Relaxed structures: I-42d AgInSe2(103) on P63/mmc WS2(0001)

1 cell of AgInSe2(103) on 8 of WS2(0001), with [010] along [11-20]; the film is strained by +3.4% and +0.5% in the plane and −2.5% along its normal. The learned potential PET-MAD placed the film on the substrate, for up to three pairs of terminations. DFT then relaxed up to 6 Å on each side of the interface, with the rest of the substrate held and the rest of the film rigid, and the same atoms of each slab alone.

The interface (14 Ag, 14 In, 64 S, 28 Se and 32 W atoms), relaxed in r2SCAN+rVV10:
152
Lattice="-6.3348 0 0 3.1674 -10.9722 0 0 0 60.48" pbc="T T F"
S -1.583 -10.059 6.861
S 1.585 -10.059 6.861
S -3.166 -7.316 6.861
S 0.001 -7.316 6.861
S -4.75 -4.573 6.861
S -1.582 -4.573 6.861
S -3.166 -1.83 6.861
S 0.001 -1.83 6.861
W -3.168 -9.145 8.422
W 0 -9.145 8.422
W -1.584 -6.402 8.422
W 1.583 -6.402 8.422
W -3.168 -3.659 8.422
W 0 -3.659 8.422
W -4.752 -0.916 8.422
W -1.584 -0.916 8.422
S -1.584 -10.058 9.985
S 1.584 -10.058 9.985
S -3.167 -7.315 9.985
S 0 -7.315 9.985
S -4.751 -4.572 9.985
S -1.584 -4.572 9.985
S -3.167 -1.829 9.985
S 0 -1.829 9.985
S -3.167 -9.143 13.037
S 0 -9.143 13.037
S -1.584 -6.4 13.037
S 1.584 -6.4 13.037
S -3.167 -3.657 13.037
S 0 -3.657 13.037
S -4.751 -0.914 13.037
S -1.584 -0.914 13.037
W -1.584 -10.058 14.599
W 1.584 -10.058 14.599
W -3.167 -7.315 14.599
W 0 -7.315 14.599
W -4.751 -4.572 14.599
W -1.584 -4.572 14.599
W -3.167 -1.829 14.599
W 0 -1.829 14.599
S -3.167 -9.143 16.161
S 0 -9.143 16.161
S -1.584 -6.4 16.161
S 1.584 -6.4 16.161
S -3.167 -3.657 16.161
S 0 -3.657 16.161
S -4.751 -0.914 16.161
S -1.584 -0.914 16.161
S -1.584 -10.058 19.247
S 1.584 -10.058 19.247
S -3.167 -7.315 19.247
S 0 -7.315 19.247
S -4.751 -4.572 19.247
S -1.584 -4.572 19.247
S -3.167 -1.829 19.247
S 0 -1.829 19.247
W -3.167 -9.143 20.809
W 0 -9.143 20.809
W -1.584 -6.4 20.809
W 1.584 -6.4 20.809
W -3.167 -3.657 20.809
W 0 -3.657 20.809
W -4.751 -0.914 20.809
W -1.584 -0.914 20.809
S -1.584 -10.058 22.37
S 1.584 -10.058 22.37
S -3.167 -7.315 22.37
S 0 -7.315 22.37
S -4.751 -4.572 22.37
S -1.584 -4.572 22.37
S -3.167 -1.829 22.37
S 0 -1.829 22.37
S 0.001 -9.153 25.443
S -1.582 -6.404 25.426
S 1.583 -6.408 25.431
S -3.166 -3.647 25.432
S 0.008 -3.648 25.43
S -3.16 -9.154 25.451
S -4.745 -0.914 25.456
S -1.58 -0.921 25.451
W -1.574 -10.061 27.019
W 1.583 -10.066 27.007
W -3.168 -7.313 26.995
W 0.001 -7.318 27
W -4.746 -4.576 26.989
W -1.58 -4.566 26.984
W -3.163 -1.832 27.017
W 0.005 -1.832 27.016
S -1.59 -6.382 28.533
S -3.169 -9.14 28.571
S 0.012 -9.143 28.571
S 1.583 -6.399 28.566
S -3.165 -3.672 28.563
S 0.011 -3.675 28.553
S -4.746 -0.92 28.589
S -1.579 -0.917 28.583
Ag -2.853 -8.971 31.264
Se -0.886 -7.406 31.344
Se -1.126 -3.182 31.673
Ag -2.258 -5.43 32.327
In -2.342 -1.437 32.928
Se 1.926 -10.071 32.968
In 0.326 -8.008 33.461
Se -4.417 -5.912 33.787
Ag 0.1 -3.885 33.859
Se -4.325 -1.851 34.507
Ag -2.699 -10.695 34.94
Se -1.255 -8.531 35.458
In -2.806 -6.443 35.752
Se -1.231 -4.383 36.138
In -2.785 -2.341 36.593
Se -1.221 -0.28 36.977
Ag 0.42 -9.123 37.399
Se 2.001 -7.025 37.784
Ag 0.409 -4.934 38.166
Se -4.389 -2.806 38.592
In -5.947 -0.741 38.976
Se -1.277 -9.617 39.393
In -2.785 -7.527 39.817
Se -1.221 -5.466 40.201
Ag -2.747 -3.337 40.623
Se -1.167 -1.239 41.008
Ag 0.409 -10.12 41.39
Se 1.945 -7.992 41.816
In 0.388 -5.927 42.2
Se -4.444 -3.831 42.617
In 0.383 -1.741 43.041
Se -1.221 -10.652 43.425
Ag -2.747 -8.523 43.847
Se -1.167 -6.425 44.232
Ag -2.759 -4.334 44.614
Se -1.222 -2.206 45.04
In -2.78 -0.14 45.424
Se 1.891 -9.017 45.841
In 0.383 -6.927 46.265
Se -4.388 -4.865 46.65
Ag 0.42 -2.736 47.071
Se -4.334 -0.639 47.456
Ag -2.759 -9.52 47.838
Se -1.188 -7.409 48.309
In -2.825 -5.391 48.641
Se -1.253 -3.311 49.019
In -2.831 -1.309 49.505
Se 1.739 -10.033 49.775
Ag 0.429 -7.761 50.489
Se -4.248 -5.731 50.782
In -2.437 -10.366 51.076
Ag -0.294 -3.755 51.374
Se -4.564 -1.688 51.38
In -2.172 -6.161 52.268
Se -1.233 -8.584 52.425
Se -0.839 -4.647 53.652

The strained slab of I-42d AgInSe2(103) alone (14 Ag, 14 In and 28 Se atoms), relaxed in r2SCAN+rVV10:
56
Lattice="-6.3348 0 0 3.1674 -10.9722 0 0 0 35.84" pbc="T T F"
Se -0.918 -7.602 6.653
Se -1.108 -3.303 7.199
Ag -2.682 -9.055 7.575
Ag -2.18 -5.617 7.791
In -2.335 -1.597 8.489
Se 1.777 -10.17 8.766
In 0.287 -7.96 8.848
Se -4.39 -5.935 9.262
Ag 0.079 -3.938 9.426
Se -4.347 -1.903 10.066
Ag -2.572 -10.656 10.551
Se -1.192 -8.451 10.961
In -2.838 -6.452 11.283
Se -1.251 -4.401 11.698
In -2.782 -2.344 12.142
Se -1.219 -0.282 12.527
Ag 0.422 -9.125 12.949
Se 2.003 -7.028 13.333
Ag 0.411 -4.937 13.715
Se -4.387 -2.809 14.142
In -5.945 -0.743 14.526
Se -1.275 -9.62 14.942
In -2.782 -7.53 15.367
Se -1.219 -5.468 15.751
Ag -2.745 -3.339 16.173
Se -1.165 -1.242 16.558
Ag 0.411 -10.123 16.939
Se 1.948 -7.995 17.366
In 0.39 -5.929 17.75
Se -4.442 -3.834 18.166
In 0.385 -1.744 18.591
Se -1.219 -10.654 18.975
Ag -2.745 -8.525 19.397
Se -1.165 -6.428 19.782
Ag -2.756 -4.337 20.164
Se -1.22 -2.208 20.59
In -2.778 -0.143 20.974
Se 1.893 -9.02 21.391
In 0.385 -6.93 21.815
Se -4.386 -4.868 22.199
Ag 0.422 -2.739 22.621
Se -4.332 -0.641 23.006
Ag -2.756 -9.523 23.388
Se -1.186 -7.412 23.859
In -2.823 -5.394 24.191
Se -1.251 -3.313 24.568
In -2.829 -1.312 25.055
Se 1.741 -10.036 25.324
Ag 0.431 -7.764 26.039
Se -4.245 -5.734 26.332
In -2.435 -10.368 26.626
Ag -0.292 -3.757 26.923
Se -4.562 -1.69 26.93
In -2.17 -6.164 27.817
Se -1.231 -8.586 27.975
Se -0.837 -4.65 29.201

The interface (14 Ag, 14 In, 64 S, 28 Se and 32 W atoms), relaxed in r2SCAN+rVV10:
152
Lattice="-6.3348 0 0 3.1674 -10.9722 0 0 0 60.48" pbc="T T F"
S -1.583 -10.059 7.13
S 1.585 -10.059 7.13
S -3.166 -7.316 7.13
S 0.001 -7.316 7.13
S -4.75 -4.573 7.13
S -1.582 -4.573 7.13
S -3.166 -1.83 7.13
S 0.001 -1.83 7.13
W -3.168 -9.145 8.691
W 0 -9.145 8.691
W -1.584 -6.402 8.691
W 1.583 -6.402 8.691
W -3.168 -3.659 8.691
W 0 -3.659 8.691
W -4.752 -0.916 8.691
W -1.584 -0.916 8.691
S -1.584 -10.058 10.254
S 1.584 -10.058 10.254
S -3.167 -7.315 10.254
S 0 -7.315 10.254
S -4.751 -4.572 10.254
S -1.584 -4.572 10.254
S -3.167 -1.829 10.254
S 0 -1.829 10.254
S -3.167 -9.143 13.306
S 0 -9.143 13.306
S -1.584 -6.4 13.306
S 1.584 -6.4 13.306
S -3.167 -3.657 13.306
S 0 -3.657 13.306
S -4.751 -0.914 13.306
S -1.584 -0.914 13.306
W -1.584 -10.058 14.868
W 1.584 -10.058 14.868
W -3.167 -7.315 14.868
W 0 -7.315 14.868
W -4.751 -4.572 14.868
W -1.584 -4.572 14.868
W -3.167 -1.829 14.868
W 0 -1.829 14.868
S -3.167 -9.143 16.43
S 0 -9.143 16.43
S -1.584 -6.4 16.43
S 1.584 -6.4 16.43
S -3.167 -3.657 16.43
S 0 -3.657 16.43
S -4.751 -0.914 16.43
S -1.584 -0.914 16.43
S -1.584 -10.058 19.516
S 1.584 -10.058 19.516
S -3.167 -7.315 19.516
S 0 -7.315 19.516
S -4.751 -4.572 19.516
S -1.584 -4.572 19.516
S -3.167 -1.829 19.516
S 0 -1.829 19.516
W -3.167 -9.143 21.078
W 0 -9.143 21.078
W -1.584 -6.4 21.078
W 1.584 -6.4 21.078
W -3.167 -3.657 21.078
W 0 -3.657 21.078
W -4.751 -0.914 21.078
W -1.584 -0.914 21.078
S -1.584 -10.058 22.64
S 1.584 -10.058 22.64
S -3.167 -7.315 22.64
S 0 -7.315 22.64
S -4.751 -4.572 22.64
S -1.584 -4.572 22.64
S -3.167 -1.829 22.64
S 0 -1.829 22.64
S -3.17 -9.156 25.718
S 0.001 -9.152 25.714
S -1.587 -6.405 25.701
S 1.585 -6.404 25.702
S -3.17 -3.656 25.706
S -0.001 -3.668 25.698
S -4.748 -0.913 25.701
S -1.591 -0.91 25.703
W -0.003 -1.835 27.25
W -1.583 -10.066 27.279
W 1.581 -10.067 27.286
W -3.169 -7.32 27.266
W -0.001 -7.313 27.264
W -4.752 -4.575 27.267
W -1.586 -4.575 27.265
W -3.17 -1.829 27.272
S -3.164 -9.145 28.849
S -0.004 -9.131 28.835
S -1.591 -6.402 28.823
S 1.588 -6.402 28.825
S -3.168 -3.661 28.836
S -0.003 -3.659 28.829
S -4.768 -0.933 28.823
S -1.574 -0.933 28.832
Se -3.276 -0.282 31.656
Se 0.017 -6.688 31.961
In -0.962 -9.056 32.279
Se 0.222 -2.638 32.854
Ag -1.252 -0.457 33.235
In -1.111 -4.776 33.254
Se -3.046 -9.226 33.836
Ag 1.536 -7.246 34.026
Se -3.247 -5.097 34.592
In -4.632 -2.848 34.98
Se -3.068 -0.857 35.43
In -1.481 -9.798 35.845
Se 0.078 -7.726 36.222
Ag -1.501 -5.585 36.533
Se 0.159 -3.545 37.009
Ag -1.433 -1.454 37.391
Se -3.064 -10.298 37.817
In 1.713 -8.232 38.201
Se -3.119 -6.137 38.618
In -4.627 -4.047 39.042
Se -3.063 -1.985 39.426
Ag -1.422 -10.828 39.848
Se 0.159 -8.731 40.233
Ag -1.433 -6.64 40.615
Se 0.103 -4.511 41.042
In -1.455 -2.446 41.426
Se 0.049 -0.35 41.842
In 1.708 -9.233 42.266
Se -3.063 -7.171 42.651
Ag -4.589 -5.042 43.072
Se -3.009 -2.944 43.457
Ag -4.601 -0.854 43.839
Se 0.103 -9.697 44.266
In -1.454 -7.632 44.65
Se 0.049 -5.536 45.066
In -1.459 -3.447 45.49
Se 0.104 -1.385 45.875
Ag 1.745 -10.228 46.296
Se -3.009 -8.13 46.681
Ag 1.734 -6.04 47.063
Se -3.064 -3.911 47.49
In -4.622 -1.846 47.874
Se 0.048 -10.722 48.29
In -1.531 -8.68 48.743
Se 0.124 -6.679 49.06
Ag -1.275 -4.492 49.479
Se 0.139 -2.273 49.946
Ag -1.794 -0.311 50.544
Se -3.128 -9.206 50.725
In 1.604 -7.149 51.173
Se -3.235 -4.935 51.292
In -4.16 -2.514 51.516
Ag -0.946 -9.437 52.205
Ag -1.344 -6.092 52.451
Se -2.983 -0.787 52.829
Se 0.428 -7.539 53.383

The strained slab of I-42d AgInSe2(103) alone (14 Ag, 14 In and 28 Se atoms), relaxed in r2SCAN+rVV10:
56
Lattice="-6.3348 0 0 3.1674 -10.9722 0 0 0 35.84" pbc="T T F"
Se 0.465 -10.562 6.69
Se 0.056 -6.579 7.866
In -0.867 -9.016 8.018
Se -0.042 -2.482 8.867
Ag -1.942 -0.425 8.947
In -1.117 -4.764 9.193
Se -2.944 -9.416 9.516
Ag 1.691 -7.422 9.787
Se -3.311 -5.105 10.432
In -4.678 -2.842 10.783
Se -3.099 -0.847 11.258
In -1.501 -9.744 11.643
Se 0.121 -7.715 11.999
Ag -1.498 -5.584 12.334
Se 0.161 -3.532 12.829
Ag -1.431 -1.441 13.211
Se -3.062 -10.285 13.638
In 1.715 -8.22 14.022
Se -3.117 -6.124 14.438
In -4.625 -4.035 14.862
Se -3.061 -1.973 15.247
Ag -1.42 -10.816 15.668
Se 0.161 -8.718 16.053
Ag -1.431 -6.627 16.435
Se 0.105 -4.499 16.862
In -1.453 -2.434 17.246
Se 0.05 -0.338 17.662
In 1.71 -9.22 18.086
Se -3.061 -7.159 18.471
Ag -4.588 -5.029 18.893
Se -3.007 -2.932 19.277
Ag -4.599 -0.841 19.659
Se 0.105 -9.685 20.086
In -1.453 -7.62 20.47
Se 0.05 -5.524 20.886
In -1.457 -3.434 21.311
Se 0.106 -1.373 21.695
Ag 1.747 -10.215 22.117
Se -3.007 -8.118 22.501
Ag 1.736 -6.027 22.884
Se -3.062 -3.899 23.31
In -4.62 -1.833 23.694
Se 0.05 -10.71 24.11
In -1.529 -8.668 24.563
Se 0.126 -6.666 24.881
Ag -1.273 -4.48 25.3
Se 0.141 -2.26 25.766
Ag -1.792 -0.298 26.364
Se -3.126 -9.193 26.545
In 1.606 -7.137 26.993
Se -3.234 -4.923 27.112
In -4.159 -2.501 27.337
Ag -0.944 -9.424 28.026
Ag -1.343 -6.08 28.271
Se -2.981 -0.774 28.649
Se 0.43 -7.527 29.203
